Relaxed point defects in Sr2Al6O11 (Pnnm)

Each is one defect in a periodic cell, named by the atoms that it adds and removes. Nearby atoms may have rearranged, and its site needn't be the most stable one. Unless it was free, the lattice is the bulk crystal's, which may come from another functional.

One interstitial C atom (Al48CO88Sr16, charge +1, atomic moments summing to 0.6 μB), loosely relaxed in r2SCAN:
153
Lattice="-4.8827 0 8.404 4.8827 0 8.404 0 21.9361 0" pbc="T T T"
O -0.429 9.615 1.158
O -0.735 1.067 1.367
O 0.721 20.868 1.365
Al 0.58 6.232 1.728
Al -0.604 15.65 1.712
O 0.102 17.183 2.192
O -0.069 4.684 2.328
Al -0.031 12.591 2.712
O -0.068 14.324 2.711
Al -0.004 0.009 2.794
Al 0.176 9.194 2.792
O 1.572 1.066 2.867
O 0.092 7.464 2.907
O -1.578 20.883 2.871
Al 2.436 0.005 4.194
O -0.84 0.989 4.198
Sr 0.574 3.033 4.244
O -2.177 4.566 4.231
Sr -2.193 7.454 4.245
O -0.827 9.698 4.19
Al -2.414 10.933 4.175
Al 2.46 10.982 4.245
O 0.865 12.202 4.208
Sr 2.239 14.442 4.207
O 2.131 17.412 4.197
Sr -0.605 18.92 4.2
O 0.829 20.951 4.193
O 1.572 1.041 5.532
O -1.675 12.039 5.524
O -1.577 20.883 5.525
Al -0.006 0.003 5.598
O -3.175 9.925 5.582
O 1.701 9.904 5.606
O 3.177 12.064 5.601
Al 0.034 9.326 5.731
Al -0.015 12.622 5.7
O 0.039 14.351 5.759
Al 3.011 4.67 5.86
O -0.107 7.608 5.882
Al -3.021 17.246 5.929
Al 1.863 17.253 5.933
Al -1.914 4.691 5.967
O -0.178 4.723 6.244
O 0.13 17.207 6.221
O 2.296 6.218 6.334
O -2.318 15.701 6.43
O 2.571 15.712 6.431
O -2.62 6.227 6.501
Al 0.581 6.231 6.687
Al -0.579 15.68 6.695
O 2.397 3.37 6.825
O -2.405 18.576 6.845
Al -2.421 1.612 6.896
Al 2.48 1.63 6.891
O -2.527 3.345 6.85
Al -2.404 11.033 6.918
O 2.467 18.583 6.861
Al -2.49 20.317 6.89
Al 2.397 20.325 6.892
O -0.743 1.074 7.03
Al 2.42 10.975 7.012
O 0.725 20.87 7.031
O -0.888 9.95 7.073
O 4.032 10.033 7.07
O 0.854 12.026 7.088
O -3.983 12.071 7.056
Sr 2.994 7.81 8.261
Al -0.004 0.005 8.398
Al 4.88 0.011 8.398
O -3.297 1.197 8.4
O 1.597 1.233 8.403
Sr -4.712 3.41 8.414
Sr 0.169 3.352 8.426
O -4.814 6.112 8.43
O 0.411 6.49 8.424
Sr -1.717 7.833 8.364
O -3.343 9.972 8.443
O 1.613 10.011 8.443
Al -0.04 10.981 8.399
O -1.675 11.919 8.4
Sr -2.96 14.1 8.399
Sr 1.865 14.096 8.35
O 4.578 15.348 8.403
O -0.332 15.385 8.418
Sr -0.185 18.605 8.398
Sr 4.692 18.598 8.408
O -1.607 20.717 8.398
O 3.277 20.727 8.399
O 3.246 11.95 8.488
C -4.149 8.885 8.935
O -0.874 9.933 9.75
O -4.017 12.035 9.726
O 0.788 12.1 9.721
O -0.734 1.055 9.769
Al 2.276 11.075 9.815
O 0.725 20.863 9.763
Al -2.402 1.613 9.894
Al 2.489 1.634 9.91
O -2.395 3.351 9.853
Al -2.408 11.03 9.888
O -2.451 18.57 9.928
O 2.465 18.581 9.941
Al -2.495 20.314 9.904
Al 2.396 20.323 9.906
O 2.446 3.377 9.958
Al -0.595 15.693 10.136
Al 0.647 6.251 10.154
O -2.538 6.214 10.269
O 2.531 15.702 10.339
O 2.386 6.249 10.411
O -2.342 15.7 10.376
O -0.105 4.739 10.62
O 0.112 17.229 10.592
Al -1.857 4.679 10.818
Al 3.068 4.691 10.91
Al -3.046 17.245 10.87
Al 1.852 17.25 10.859
O 0.018 7.589 11.092
Al 0.046 9.326 11.109
Al -0.054 12.666 11.131
O -0.012 14.392 11.133
Al -0.005 -0.002 11.196
O 1.717 9.917 11.188
O 3.23 11.902 11.173
O 1.574 1.046 11.265
O -3.131 9.953 11.281
O -1.703 12.076 11.267
O -1.583 20.879 11.27
O -2.188 4.514 12.539
Sr -2.176 7.451 12.548
Al 2.437 -0.002 12.599
O -0.837 0.984 12.597
Sr 0.6 3.027 12.597
O -0.823 9.748 12.621
O 0.876 12.205 12.587
Sr 2.243 14.465 12.602
O 2.144 17.379 12.596
Sr -0.607 18.92 12.608
O 0.829 20.939 12.595
O 1.57 1.033 13.927
O -1.58 20.883 13.925
Al -0.007 -0.001 14
Al 0.035 9.343 14.139
Al -0.028 12.625 14.078
O 0.02 14.355 14.113
O -0.095 7.619 14.291
O -0.133 4.717 14.464
O 0.131 17.205 14.626
Al 0.518 6.208 15.13
Al -0.57 15.667 15.09
O -0.739 1.067 15.428
O 0.721 20.858 15.433
Al -0.026 11.159 16.752

One interstitial C atom (Al48CO88Sr16, charge +3, atomic moments summing to 0.7 μB), loosely relaxed in r2SCAN:
153
Lattice="-4.8827 0 8.404 4.8827 0 8.404 0 21.9361 0" pbc="T T T"
O -0.728 1.072 1.369
O 0.716 20.846 1.371
Al 0.57 6.23 1.708
Al -0.606 15.467 1.661
O 0.232 16.962 1.862
O -0.133 4.72 2.238
O 0.054 7.587 2.691
Al 0.052 9.302 2.741
O -1.595 11.837 2.747
Al -0.004 0.009 2.802
O 1.626 10.061 2.803
O 1.568 1.045 2.874
Al -0.014 12.595 2.855
O -0.247 14.314 2.917
O -1.579 20.914 2.884
Al 2.434 0.017 4.2
O -0.837 1 4.209
Sr 0.594 3.014 4.205
O -2.181 4.564 4.224
Sr -2.21 7.392 4.233
O -0.868 9.708 4.21
Al -2.419 10.937 4.166
O 2.132 17.265 4.191
Sr -0.663 18.985 4.245
O 0.826 20.942 4.204
O 0.923 12.209 4.293
Sr 2.242 14.491 4.292
O 1.569 1.046 5.535
O -1.676 12.068 5.53
O -1.585 20.894 5.531
Al -0.004 0.007 5.606
O 1.717 9.85 5.609
Al 0.02 9.297 5.732
O -0.062 7.571 5.774
Al -0.015 12.612 5.754
Al 3.014 4.661 5.91
Al 1.917 17.264 5.95
Al -1.885 4.656 5.961
O 0.184 14.321 5.953
Al -3.01 17.174 5.962
O -0.147 4.694 6.208
O 0.175 17.282 6.169
O 2.307 6.214 6.402
O -2.222 15.636 6.357
O -2.565 6.205 6.497
O 2.561 15.738 6.606
Al -0.495 15.76 6.642
Al 0.563 6.215 6.666
O -2.397 18.559 6.795
O 2.58 18.604 6.793
Al -2.407 1.595 6.9
Al 2.483 1.615 6.898
O -2.49 3.333 6.881
O 2.406 3.355 6.857
Al -2.472 11.07 6.941
Al -2.498 20.308 6.886
Al 2.408 20.342 6.886
O -0.735 1.052 7.04
Al 2.396 10.94 7.025
O -3.976 12.346 7.032
O 0.723 20.838 7.033
O -0.953 9.897 7.071
O 0.827 11.93 7.1
O 4.204 9.813 7.25
Al 4.882 0.003 8.403
O -3.289 1.179 8.403
O 1.599 1.2 8.403
Sr -4.703 3.331 8.403
Sr 0.168 3.3 8.403
O -4.676 6.458 8.403
O 0.353 6.505 8.403
Sr 2.833 7.647 8.402
Sr -1.821 7.792 8.402
C -4.804 9.58 8.402
O 1.653 9.928 8.402
O -3.512 10.032 8.402
Al -0.048 10.884 8.402
O -1.684 11.905 8.402
O 3.175 12.023 8.403
Al 4.751 12.694 8.402
Sr 1.608 14.067 8.402
Sr -2.495 14.231 8.403
O 4.562 14.567 8.402
O -0.357 15.602 8.402
Sr -0.194 18.629 8.401
Sr 4.694 18.66 8.402
O -1.619 20.686 8.402
O 3.268 20.744 8.402
Al 0.002 21.924 8.402
O 4.204 9.813 9.554
O -0.953 9.897 9.734
O 0.827 11.93 9.705
O -0.734 1.052 9.765
Al 2.397 10.94 9.78
O -3.975 12.346 9.772
O 0.723 20.838 9.772
Al -2.407 1.595 9.904
Al 2.484 1.615 9.907
O -2.487 3.333 9.922
O 2.408 3.355 9.946
Al -2.471 11.07 9.864
Al -2.497 20.309 9.918
Al 2.409 20.342 9.919
O -2.395 18.559 10.011
O 2.586 18.605 10.016
Al 0.563 6.215 10.139
O 2.561 15.738 10.198
Al -0.493 15.761 10.162
O -2.564 6.204 10.307
O 2.308 6.214 10.403
O -2.22 15.636 10.449
O -0.146 4.694 10.597
O 0.176 17.282 10.634
Al -1.885 4.655 10.844
Al -3.009 17.174 10.842
Al 3.015 4.661 10.895
O 0.186 14.321 10.85
Al 1.918 17.264 10.855
O -0.062 7.571 11.032
Al 0.02 9.297 11.074
Al -0.014 12.612 11.05
Al -0.004 0.007 11.199
O 1.717 9.85 11.195
O 1.568 1.047 11.27
O -1.675 12.068 11.275
O -1.585 20.895 11.273
O 0.923 12.209 12.512
Sr 2.243 14.491 12.513
Al 2.434 0.017 12.605
O -0.837 0.999 12.596
Sr 0.594 3.014 12.603
O -2.181 4.564 12.581
Sr -2.21 7.392 12.571
O -0.868 9.709 12.594
Al -2.419 10.937 12.638
O 2.133 17.263 12.613
Sr -0.663 18.985 12.557
O 0.826 20.942 12.6
O 1.568 1.043 13.931
Al -0.014 12.594 13.949
O -0.248 14.314 13.887
O -1.579 20.912 13.92
Al -0.005 0.007 14.003
O 1.626 10.061 14.001
O 0.053 7.587 14.114
Al 0.052 9.301 14.064
O -1.596 11.837 14.058
O -0.134 4.72 14.567
O 0.23 16.963 14.94
Al 0.569 6.23 15.097
Al -0.607 15.468 15.144
O -0.728 1.072 15.436
O 0.716 20.846 15.434

One interstitial Cl atom (Al48ClO88Sr16, charge -1), loosely relaxed in r2SCAN:
153
Lattice="-4.8827 0 8.404 4.8827 0 8.404 0 21.9361 0" pbc="T T T"
O 0.733 20.802 1.349
O -0.714 0.997 1.373
Al 0.636 6.372 1.706
Al -0.589 15.667 1.729
O -0.101 4.809 2.009
O 0.109 17.206 2.223
O -0.138 7.647 2.61
Al 0.019 9.371 2.697
Al -0.051 12.624 2.704
O -0.001 14.365 2.707
O 1.594 0.855 2.849
Al 0.019 21.855 2.812
O -1.556 20.81 2.875
O -2.058 4.771 4.063
Sr -2.273 7.544 4.054
O -0.806 0.915 4.197
Sr 0.708 3.044 4.161
O -0.862 9.784 4.206
Al 2.435 10.983 4.203
O 0.835 12.216 4.205
Sr 2.252 14.354 4.218
O 2.131 17.44 4.212
Sr -0.571 18.846 4.228
O 0.853 20.86 4.238
Al -2.419 21.855 4.216
O 1.609 1.007 5.524
O -1.535 20.807 5.541
O -3.203 9.945 5.58
O 1.693 9.964 5.582
O -1.716 12.06 5.578
O 3.159 12.089 5.566
Al 0.019 21.904 5.609
O 0.13 7.624 5.656
Al 0.038 9.353 5.698
Al -0.049 12.61 5.71
O 0.017 14.35 5.742
Al -1.827 4.781 5.827
Al -3.031 17.23 5.932
Al 1.85 17.224 5.938
O -2.529 3.217 6.128
Al 3.067 4.772 6.063
O -0.083 4.776 6.168
O -2.565 6.376 6.197
O 0.11 17.196 6.194
O -2.333 15.69 6.412
O 2.556 15.694 6.435
O 2.32 6.234 6.667
Al 0.567 6.323 6.722
Al -0.598 15.665 6.683
Al -2.367 1.648 6.818
Al 2.514 1.583 6.89
O 2.513 3.325 6.88
O -2.42 18.54 6.889
O 2.427 18.537 6.905
Al -2.471 20.285 6.909
Al 2.395 20.273 6.908
O -0.711 1.057 7.025
Al -2.451 10.987 7.004
Al 2.43 11.012 7.004
O -0.875 9.92 7.069
O 4.015 10.004 7.071
O -4.014 12.081 7.08
O 0.85 12.05 7.084
O 0.746 20.865 7.055
Al 0.003 0.016 8.411
O 1.632 1.208 8.412
O -3.188 1.388 8.411
Sr -4.787 3.325 8.405
Sr 0.395 3.474 8.413
Cl -2.175 4.63 8.412
O 0.202 6.635 8.411
O -4.385 6.823 8.408
Sr -1.946 7.917 8.41
Sr 3.081 7.971 8.413
O -3.291 10.039 8.408
O 1.614 10.027 8.409
Al -0.008 10.969 8.408
Al 4.875 11.031 8.408
O -1.605 11.968 8.408
O 3.262 12.02 8.408
Sr -3.007 14.022 8.407
Sr 1.832 14.026 8.407
O -0.33 15.452 8.41
O 4.595 15.454 8.411
Sr -0.171 18.547 8.409
Sr 4.715 18.535 8.413
O -1.592 20.71 8.411
O 3.282 20.677 8.412
Al 4.857 21.868 8.412
O -0.875 9.922 9.747
O 4.015 10.006 9.746
O -4.015 12.083 9.736
O 0.85 12.052 9.733
O -0.711 1.056 9.798
Al -2.451 10.988 9.812
Al 2.43 11.014 9.812
O 0.745 20.862 9.767
Al 2.513 1.581 9.934
O -2.429 18.539 9.923
O 2.426 18.536 9.913
Al -2.471 20.284 9.913
Al 2.395 20.272 9.915
Al -2.367 1.649 10.004
O 2.501 3.323 9.957
Al 0.563 6.323 10.1
Al -0.601 15.666 10.135
O 2.315 6.233 10.16
O -2.337 15.69 10.405
O 2.553 15.693 10.383
O -2.569 6.376 10.625
O 0.107 17.197 10.625
O -2.528 3.217 10.693
O -0.089 4.779 10.661
Al 3.068 4.772 10.759
Al -3.033 17.231 10.888
Al 1.847 17.223 10.881
Al -1.833 4.782 11
Al 0.036 9.355 11.119
Al -0.05 12.611 11.107
O 0.011 14.351 11.08
O 0.123 7.626 11.162
O -3.203 9.944 11.235
O 1.693 9.964 11.234
O -1.717 12.059 11.237
Al 0.019 21.9 11.214
O 1.609 1 11.298
O 3.159 12.087 11.25
O -1.536 20.803 11.282
O -0.805 0.914 12.624
O -0.863 9.787 12.611
Al 2.435 10.983 12.613
O 0.834 12.217 12.612
Sr 2.252 14.354 12.599
O 2.126 17.439 12.607
Sr -0.569 18.845 12.599
O 0.853 20.857 12.586
Al -2.419 21.857 12.607
Sr 0.72 3.041 12.656
O -2.076 4.775 12.762
Sr -2.272 7.544 12.768
O -1.557 20.812 13.948
O 1.593 0.854 13.973
Al 0.018 21.855 14.011
Al 0.019 9.372 14.119
Al -0.05 12.625 14.113
O 0.004 14.366 14.117
O -0.132 7.648 14.2
O 0.113 17.208 14.603
O -0.098 4.811 14.801
Al 0.638 6.373 15.109
Al -0.586 15.668 15.093
O -0.714 0.995 15.449
O 0.732 20.799 15.474

One interstitial Cl atom (Al48ClO88Sr16, charge +1), loosely relaxed in r2SCAN:
153
Lattice="-4.8827 0 8.404 4.8827 0 8.404 0 21.9361 0" pbc="T T T"
O -0.729 1.07 1.37
O 0.727 20.862 1.369
Al -0.604 15.679 1.719
Al 0.586 6.24 1.769
O -0.094 4.701 2.248
O 0.104 17.21 2.203
Al 0.002 9.336 2.712
Al -0.077 12.623 2.702
O -0.014 14.354 2.678
O 0.031 7.58 2.758
Al 0.001 21.928 2.799
O 1.579 1.045 2.871
O -1.574 20.878 2.87
O -0.832 0.975 4.202
Sr 0.587 3.003 4.215
O -2.131 4.42 4.238
O -0.879 9.729 4.224
Al 2.4 10.996 4.212
O 0.818 12.202 4.196
Sr 2.214 14.428 4.201
O 2.125 17.427 4.203
Sr -0.599 18.902 4.199
O 0.836 20.939 4.202
Al -2.439 21.928 4.2
Sr -2.23 7.545 4.298
O 1.58 1.044 5.535
O -1.73 12.077 5.547
O -1.576 20.876 5.533
O 1.677 9.919 5.568
O -3.221 9.951 5.585
O 3.143 12.045 5.576
Al 0.003 21.924 5.604
Al 0.02 9.363 5.726
Al -0.06 12.641 5.689
O -0.004 14.37 5.711
Al 3.057 4.66 5.873
Al -3.042 17.251 5.928
Al 1.844 17.251 5.935
Al -1.856 4.654 5.954
O -0.043 7.629 5.953
O -0.109 4.713 6.17
O 0.108 17.218 6.209
O 2.381 6.244 6.273
O -2.344 15.708 6.423
O 2.538 15.708 6.431
O -2.553 6.195 6.458
Al 0.678 6.191 6.638
Al -0.603 15.684 6.679
Al -2.395 1.603 6.903
Al 2.488 1.63 6.896
O -2.435 3.342 6.915
O 2.433 3.376 6.859
Al -2.453 11.054 6.924
O -2.434 18.568 6.872
O 2.457 18.571 6.873
Al -2.489 20.307 6.898
Al 2.4 20.31 6.898
O -0.725 1.057 7.032
Al 2.386 10.993 6.988
O 0.732 20.862 7.035
O -0.913 9.978 7.066
O 3.979 9.953 7.06
O -4.056 12.049 7.082
O 0.815 12.053 7.072
O -3.285 1.19 8.403
O 1.604 1.224 8.403
Sr -4.681 3.346 8.404
Sr 0.183 3.351 8.402
O 0.589 6.319 8.402
O -4.708 6.376 8.403
Sr -1.25 7.878 8.402
Sr 2.891 7.917 8.403
Cl -3.891 8.371 8.402
O -3.345 10.045 8.402
O 1.543 9.996 8.402
Al -0.049 11.032 8.402
Al 4.767 11.098 8.402
O -1.704 11.952 8.402
O 3.189 11.988 8.403
Sr -3.021 14.097 8.402
Sr 1.847 14.08 8.402
O -0.342 15.405 8.402
O 4.56 15.421 8.401
Sr -0.188 18.581 8.402
Sr 4.693 18.572 8.402
O -1.602 20.715 8.402
O 3.285 20.722 8.402
Al 0.003 21.93 8.403
Al 4.881 21.931 8.403
O -0.913 9.979 9.739
O 3.98 9.954 9.745
O -4.056 12.049 9.722
O 0.815 12.053 9.732
O -0.725 1.057 9.773
Al 2.385 10.993 9.817
O 0.732 20.862 9.77
Al -2.395 1.603 9.903
Al 2.488 1.63 9.909
O -2.434 3.342 9.89
O 2.433 3.375 9.947
Al -2.453 11.054 9.88
O -2.434 18.567 9.932
O 2.457 18.571 9.931
Al -2.489 20.306 9.907
Al 2.4 20.31 9.906
Al -0.603 15.684 10.125
Al 0.679 6.192 10.166
O -2.553 6.194 10.347
O -2.344 15.708 10.381
O 2.538 15.708 10.372
O 2.381 6.243 10.532
O -0.108 4.714 10.635
O 0.108 17.218 10.594
Al -1.855 4.654 10.85
Al 3.057 4.66 10.932
O -0.043 7.629 10.851
Al -3.042 17.251 10.876
Al 1.844 17.251 10.869
Al 0.02 9.363 11.079
Al -0.06 12.641 11.116
O -0.006 14.371 11.094
O 1.676 9.919 11.237
O -3.221 9.952 11.22
O 3.143 12.045 11.229
Al 0.003 21.924 11.201
O 1.58 1.044 11.271
O -1.73 12.078 11.257
O -1.576 20.876 11.272
Sr -2.229 7.546 12.507
O -0.832 0.975 12.603
Sr 0.587 3.003 12.59
O -2.13 4.42 12.567
O -0.88 9.729 12.581
Al 2.4 10.995 12.593
O 0.818 12.202 12.608
Sr 2.214 14.427 12.603
O 2.126 17.426 12.601
Sr -0.599 18.902 12.605
O 0.837 20.939 12.603
Al -2.439 21.927 12.605
O 1.579 1.045 13.935
O -1.574 20.878 13.935
O 0.03 7.581 14.047
Al 0.002 21.928 14.006
Al 0.002 9.337 14.092
Al -0.076 12.622 14.102
O -0.012 14.354 14.127
O -0.094 4.701 14.558
O 0.105 17.211 14.601
Al 0.586 6.24 15.036
Al -0.603 15.679 15.083
O -0.728 1.069 15.435
O 0.726 20.862 15.436

One interstitial Cl atom (Al48ClO88Sr16, atomic moments summing to 0.9 μB), loosely relaxed in r2SCAN:
153
Lattice="-4.8827 0 8.404 4.8827 0 8.404 0 21.9361 0" pbc="T T T"
O -0.73 1.01 1.363
O 0.734 20.837 1.351
Al 0.638 6.347 1.703
Al -0.585 15.664 1.725
O -0.102 4.788 2.018
O 0.113 17.207 2.213
O -0.079 7.624 2.645
Al 0.038 9.361 2.696
Al -0.044 12.613 2.699
O 0.01 14.353 2.687
Al 0 21.878 2.803
O 1.574 0.932 2.853
O -1.577 20.841 2.866
O -2.088 4.729 4.04
Sr 0.666 3.038 4.139
Sr -2.274 7.582 4.081
O -0.829 0.95 4.189
O -0.852 9.765 4.2
Al -2.441 10.977 4.202
O 0.842 12.198 4.2
Sr 2.255 14.346 4.205
O 2.128 17.465 4.202
Sr -0.57 18.853 4.215
O 0.835 20.9 4.217
Al -2.436 21.879 4.204
O 1.581 1.041 5.508
O -1.559 20.843 5.534
O -3.179 9.92 5.574
O 1.706 9.929 5.576
O -1.707 12.045 5.572
O 3.169 12.061 5.566
Al 0.002 21.92 5.598
O 0.074 7.61 5.675
Al 0.041 9.349 5.698
Al -0.042 12.602 5.705
O 0.02 14.341 5.735
Al -1.796 4.79 5.759
Al -3.029 17.234 5.922
Al 1.85 17.227 5.925
Al 3.059 4.769 6.068
O -2.511 3.257 6.209
O -0.082 4.747 6.153
O 0.11 17.198 6.183
O -2.537 6.309 6.271
O -2.329 15.694 6.404
O 2.558 15.696 6.414
O 2.31 6.246 6.63
Al 0.556 6.307 6.709
Al -0.592 15.661 6.674
Al -2.382 1.623 6.84
Al 2.492 1.577 6.878
O 2.52 3.327 6.896
O -2.425 18.548 6.883
O 2.43 18.544 6.892
Al -2.479 20.286 6.901
Al 2.387 20.277 6.897
O -0.721 1.076 7.026
Al -2.441 10.984 7.001
Al 2.441 10.994 7.001
O 0.739 20.879 7.036
O -0.868 9.912 7.07
O 4.025 9.966 7.068
O 0.861 12.032 7.075
O -4.01 12.058 7.072
Al -0.004 0.008 8.402
O 1.619 1.207 8.403
O -3.237 1.374 8.4
Sr 4.805 3.262 8.402
Sr 0.469 3.466 8.403
Cl -2.282 4.325 8.411
O 0.152 6.514 8.402
O -4.378 6.777 8.406
Sr -1.934 7.952 8.405
Sr 3.096 7.982 8.405
O -3.281 10.023 8.403
O 1.619 10.001 8.403
Al -4.88 11.012 8.403
Al 0.002 10.966 8.403
O -1.597 11.962 8.403
O 3.273 11.991 8.403
Sr -3.012 14.015 8.402
Sr 1.845 14.014 8.402
O -0.318 15.459 8.402
O 4.587 15.462 8.402
Sr -0.191 18.521 8.402
Sr 4.688 18.51 8.401
O -1.598 20.722 8.402
O 3.277 20.684 8.401
Al 4.844 21.866 8.401
O -0.868 9.913 9.737
O 4.025 9.967 9.739
O 0.861 12.033 9.731
O -4.01 12.058 9.735
O -0.721 1.077 9.777
Al -2.441 10.984 9.806
Al 2.441 10.995 9.806
O 0.738 20.878 9.767
Al 2.492 1.575 9.928
O 2.517 3.325 9.92
O -2.424 18.548 9.921
O 2.429 18.543 9.91
Al -2.478 20.286 9.902
Al 2.387 20.276 9.906
Al -2.383 1.619 9.959
Al 0.557 6.307 10.095
Al -0.592 15.661 10.131
O 2.31 6.244 10.167
O -2.329 15.694 10.399
O 2.558 15.695 10.389
O -2.541 6.312 10.549
O -2.513 3.259 10.584
O 0.11 17.198 10.621
O -0.082 4.748 10.653
Al 3.059 4.771 10.738
Al -3.03 17.234 10.88
Al 1.85 17.226 10.878
Al -1.796 4.792 11.048
O 0.074 7.61 11.129
Al 0.041 9.349 11.109
Al -0.042 12.602 11.101
O 0.017 14.341 11.071
O -3.18 9.918 11.233
O 1.706 9.929 11.231
O -1.707 12.044 11.235
O 3.169 12.062 11.241
Al 0.001 21.919 11.206
O 1.581 1.038 11.297
O -1.561 20.845 11.269
O -0.828 0.951 12.614
O -0.851 9.764 12.608
Al -2.441 10.977 12.605
O 0.842 12.198 12.606
Sr 2.254 14.346 12.599
O 2.13 17.465 12.601
Sr -0.572 18.853 12.589
O 0.834 20.897 12.586
Al -2.436 21.882 12.6
Sr 0.672 3.037 12.669
Sr -2.273 7.587 12.729
O -2.087 4.709 12.766
O -1.578 20.842 13.937
O 1.573 0.926 13.951
Al 0 21.877 14.001
Al 0.04 9.361 14.112
Al -0.044 12.613 14.107
O 0.011 14.352 14.118
O -0.073 7.623 14.162
O 0.113 17.206 14.589
O -0.103 4.791 14.79
Al 0.64 6.348 15.108
Al -0.585 15.664 15.078
O -0.731 1.01 15.44
O 0.733 20.833 15.453

One interstitial P atom (Al48O88PSr16, charge -3), loosely relaxed in r2SCAN:
153
Lattice="-4.8827 0 8.404 4.8827 0 8.404 0 21.9361 0" pbc="T T T"
Al 0 11.012 0.008
O 0.649 20.735 1.344
Al 0.657 6.29 1.697
Al -0.601 15.658 1.711
O -0.101 4.758 2.11
O 0.1 17.19 2.185
O -0.056 7.609 2.645
O 1.552 0.86 2.744
Al 0.031 9.333 2.702
Al -0.04 12.623 2.704
O 0.012 14.364 2.686
Al -0.026 21.875 2.782
O -1.61 20.813 2.871
O -0.843 0.902 4.176
Sr 0.711 3.062 4.202
O -2.054 5.005 4.152
Sr -2.239 7.461 4.156
O -0.851 9.788 4.205
Al -2.432 10.978 4.21
O 0.846 12.231 4.206
Sr 2.259 14.375 4.192
O 2.108 17.365 4.195
Sr -0.625 18.889 4.172
O 0.817 20.86 4.199
O 1.554 0.98 5.495
O -1.553 20.757 5.506
O -3.201 9.953 5.584
O 1.691 9.986 5.591
O -1.712 12.059 5.58
O 3.166 12.092 5.572
Al -0.04 21.903 5.592
O 0.102 7.639 5.681
Al 0.042 9.359 5.704
Al -0.047 12.617 5.706
O -0.031 14.358 5.7
O -2.499 3.089 5.754
Al -3.054 17.233 5.937
Al 1.817 17.215 5.927
Al -1.871 4.703 5.971
Al 3.012 4.816 5.969
O -0.084 4.789 6.191
O 0.083 17.182 6.196
O -2.553 6.356 6.367
O -2.358 15.691 6.45
O 2.533 15.681 6.427
O 2.467 3.317 6.722
O 2.301 6.248 6.703
Al 0.545 6.327 6.734
Al -0.618 15.656 6.686
Al 2.449 1.572 6.854
Al -2.424 1.752 6.892
O 2.395 18.526 6.886
O -2.447 18.553 6.866
Al -2.534 20.323 6.873
Al 2.355 20.277 6.895
O -0.775 1.012 7.002
Al -2.444 10.979 7.008
Al 2.438 11.013 7.007
O 0.702 20.847 7.045
O -0.863 9.946 7.071
O 4.023 9.999 7.07
O -4.01 12.079 7.082
O 0.859 12.078 7.084
Al -0.065 0.03 8.394
O -3.363 1.172 8.401
O 1.592 1.246 8.403
Sr 4.708 3.266 8.389
Sr 0.432 3.549 8.426
O 0.205 6.669 8.432
O -4.487 6.781 8.425
Sr -1.983 7.845 8.417
Sr 3.051 7.933 8.414
O -3.282 10.035 8.411
O 1.617 10.048 8.412
Al -0.004 10.981 8.412
O -1.604 11.975 8.412
O 3.278 12.014 8.413
Sr -3.014 14.015 8.408
Sr 1.866 14.028 8.403
O -0.329 15.378 8.399
O 4.549 15.386 8.398
Sr -0.227 18.624 8.384
Sr 4.685 18.608 8.397
O -1.651 20.689 8.385
O 3.224 20.66 8.398
Al -4.863 21.916 8.399
P -2.313 3.999 8.522
O -4.008 12.077 9.737
O 0.86 12.081 9.732
O 0.7 20.828 9.742
O -0.763 0.993 9.788
O 4.083 0.97 9.766
O -0.86 9.944 9.759
O 4.025 9.994 9.757
Al -2.443 10.979 9.815
Al 2.441 11.018 9.816
Al -2.36 1.846 9.934
O 2.438 18.531 9.947
O -2.439 18.556 9.932
Al -2.53 20.325 9.897
Al 2.361 20.279 9.904
Al 2.45 1.579 9.954
O 2.494 3.325 10.053
Al 0.593 6.349 10.123
Al -0.608 15.659 10.112
O 2.352 6.244 10.154
O -2.347 15.694 10.358
O 2.54 15.676 10.373
O -2.514 6.408 10.477
O 0.098 17.188 10.585
O -0.019 4.836 10.716
Al -1.816 4.724 10.861
Al 3.057 4.787 10.864
Al -3.048 17.235 10.86
Al 1.829 17.212 10.873
Al 0.054 9.37 11.129
Al -0.046 12.621 11.111
O -0.024 14.363 11.103
O 0.166 7.658 11.182
O -3.2 9.955 11.239
O 1.697 10.003 11.231
O -1.711 12.064 11.243
Al -0.038 21.887 11.194
O 1.544 0.984 11.307
O -2.113 3.028 11.263
O 3.171 12.098 11.253
O -1.579 20.779 11.273
O -0.829 0.856 12.634
Sr 0.511 3.038 12.576
O -0.851 9.797 12.622
Al -2.436 10.978 12.613
O 0.845 12.235 12.613
Sr 2.256 14.377 12.615
O 2.113 17.35 12.605
Sr -0.632 18.878 12.584
O 0.821 20.819 12.57
Al -2.469 21.885 12.55
Al 2.418 21.871 12.637
O -2.161 5.066 12.69
Sr -2.27 7.498 12.679
O -1.619 20.78 13.914
Al -0.029 21.821 14.011
O 1.574 0.747 14.069
Al 0.028 9.34 14.124
Al -0.044 12.621 14.113
O -0.003 14.363 14.114
O -0.088 7.62 14.209
O 0.09 17.193 14.605
O -0.157 4.788 14.732
Al 0.618 6.302 15.147
Al -0.607 15.661 15.087
O -0.797 0.958 15.424
O 0.636 20.701 15.462
